Relaxed structures: Im-3m Na(100) on I4/mmm WSi2(101)

6 cells of Na(100) on 8 of WSi2(101), with [001] along [10-1]; the film is strained by +2.1% and +0.7% in the plane and −1.5% along its normal. The learned potential PET-MAD placed the film on the substrate, for up to three pairs of terminations. DFT then relaxed up to 6 Å on each side of the interface, with the rest of the substrate held and the rest of the film rigid, and the same atoms of each slab alone.

The interface (Na36Si64W32), relaxed in r2SCAN+rVV10:
132
Lattice="0 8.4275 0 -12.8144 0 0 0 0 35.84" pbc="T T F"
Si -11.209 3.053 6.776
Si -8.005 3.053 6.776
Si -4.802 3.053 6.776
Si -1.598 3.053 6.776
Si -12.811 7.267 6.776
Si -9.607 7.267 6.776
Si -6.404 7.267 6.776
Si -3.2 7.267 6.776
W -11.21 0.613 7.72
W -8.007 0.613 7.72
W -4.803 0.613 7.72
W -1.599 0.613 7.72
W -12.812 4.827 7.72
W -9.608 4.827 7.72
W -6.405 4.827 7.72
W -3.201 4.827 7.72
Si -12.812 2.4 8.616
Si -9.608 2.4 8.616
Si -6.405 2.4 8.616
Si -3.201 2.4 8.616
Si -11.21 6.614 8.616
Si -8.006 6.614 8.616
Si -4.803 6.614 8.616
Si -1.599 6.614 8.616
Si -11.211 4.21 9.608
Si -8.007 4.21 9.608
Si -4.804 4.21 9.608
Si -1.6 4.21 9.608
Si -12.813 8.424 9.608
Si -9.609 8.424 9.608
Si -6.405 8.424 9.608
Si -3.202 8.424 9.608
W -11.213 1.793 10.638
W -8.009 1.793 10.638
W -4.805 1.793 10.638
W -1.602 1.793 10.638
W -9.611 6.007 10.638
W -6.407 6.007 10.638
W -3.203 6.007 10.638
W 0 6.007 10.638
Si -9.61 3.591 11.598
Si -6.406 3.591 11.598
Si -3.203 3.591 11.598
Si 0.001 3.591 11.598
Si -11.212 7.804 11.598
Si -8.008 7.804 11.598
Si -4.805 7.804 11.598
Si -1.601 7.804 11.598
Si -9.61 1.196 12.6
Si -6.408 1.195 12.6
Si -3.203 1.196 12.6
Si 0 1.197 12.599
Si -11.211 5.409 12.601
Si -8.01 5.41 12.6
Si -4.805 5.41 12.599
Si -1.601 5.41 12.6
W -11.212 2.998 13.568
W -8.009 2.998 13.568
W -4.806 2.998 13.566
W -1.601 2.998 13.564
W -12.813 7.212 13.567
W -9.61 7.211 13.569
W -6.409 7.211 13.569
W -3.204 7.211 13.565
Si -11.213 0.586 14.592
Si -8.01 0.584 14.599
Si -4.807 0.583 14.594
Si -1.6 0.586 14.595
Si -9.61 4.799 14.6
Si -6.409 4.8 14.592
Si -3.205 4.8 14.594
Si 0.001 4.798 14.596
Si -9.611 2.397 15.584
Si -6.406 2.392 15.583
Si -3.206 2.394 15.579
Si -0.005 2.396 15.588
Si -11.212 6.607 15.586
Si -8.009 6.609 15.592
Si -4.809 6.607 15.589
Si -1.597 6.607 15.582
W -11.212 4.18 16.493
W -7.999 4.179 16.488
W -4.818 4.18 16.48
W -1.608 4.178 16.479
W -12.805 8.395 16.485
W -9.623 8.394 16.486
W -6.408 8.393 16.494
W -3.2 8.39 16.476
Si -11.216 1.731 17.407
Si -8.005 1.729 17.406
Si -4.808 1.726 17.411
Si -1.624 1.728 17.427
Si -12.801 5.94 17.417
Si -9.615 5.944 17.426
Si -6.41 5.936 17.435
Si -3.192 5.944 17.414
Na -9.463 3.51 19.216
Na -0.138 3.514 19.228
Na -3.438 3.608 19.195
Na -4.697 7.729 19.232
Na -1.418 7.745 19.182
Na -8.187 7.801 19.226
Na -6.406 2.03 19.999
Na -11.192 6.075 20.118
Na -11.196 0.865 20.244
Na -6.615 5.264 20.457
Na -2.422 1.441 21.416
Na -2.429 5.659 21.498
Na -8.885 3.365 22.781
Na -12.755 3.468 22.845
Na -8.831 7.647 22.795
Na -4.92 7.742 22.855
Na -4.781 3.45 23.001
Na -0.082 7.693 23.003
Na -10.982 1.344 24.95
Na -6.711 1.344 24.95
Na -2.44 1.344 24.95
Na -10.982 5.558 24.95
Na -6.711 5.558 24.95
Na -2.44 5.558 24.95
Na -8.859 3.436 27
Na -4.587 3.436 27
Na -0.316 3.436 27
Na -8.859 7.65 27
Na -4.587 7.65 27
Na -0.316 7.65 27
Na -10.994 1.333 29.057
Na -6.723 1.333 29.057
Na -2.451 1.333 29.057
Na -10.994 5.547 29.057
Na -6.723 5.547 29.057
Na -2.451 5.547 29.057

The strained slab of Im-3m Na(100) alone (Na36), relaxed in r2SCAN+rVV10:
36
Lattice="0 8.4275 0 -12.8144 0 0 0 0 24" pbc="T T F"
Na -8.845 3.465 6.861
Na -4.574 3.465 6.861
Na -0.302 3.465 6.861
Na -8.845 7.678 6.861
Na -4.574 7.678 6.861
Na -0.302 7.678 6.861
Na -10.983 1.355 8.966
Na -6.712 1.355 8.966
Na -2.441 1.355 8.966
Na -10.983 5.569 8.966
Na -6.712 5.569 8.966
Na -2.441 5.569 8.966
Na -8.846 3.459 10.987
Na -4.575 3.459 10.987
Na -0.304 3.459 10.987
Na -8.846 7.673 10.987
Na -4.575 7.673 10.987
Na -0.304 7.673 10.987
Na -10.98 1.352 13.032
Na -6.708 1.352 13.032
Na -2.437 1.352 13.032
Na -10.98 5.565 13.032
Na -6.708 5.565 13.032
Na -2.437 5.565 13.032
Na -8.856 3.444 15.082
Na -4.585 3.444 15.082
Na -0.313 3.444 15.082
Na -8.856 7.657 15.082
Na -4.585 7.657 15.082
Na -0.313 7.657 15.082
Na -10.992 1.341 17.139
Na -6.72 1.341 17.139
Na -2.449 1.341 17.139
Na -10.992 5.555 17.139
Na -6.72 5.555 17.139
Na -2.449 5.555 17.139
